Relaxed crystal structures

Y2ScN3 (Immm), relaxed in r2SCAN:
{"group": "Immm", "cell": {"a": 3.367, "b": 4.79, "c": 10.121}, "sites": [["Sc", "2a", 0, 0, 0], ["Y", "4i", 0, 0, 0.3346], ["N", "2d", 0.5, 0, 0.5], ["N", "4j", 0.5, 0, 0.1578]]}
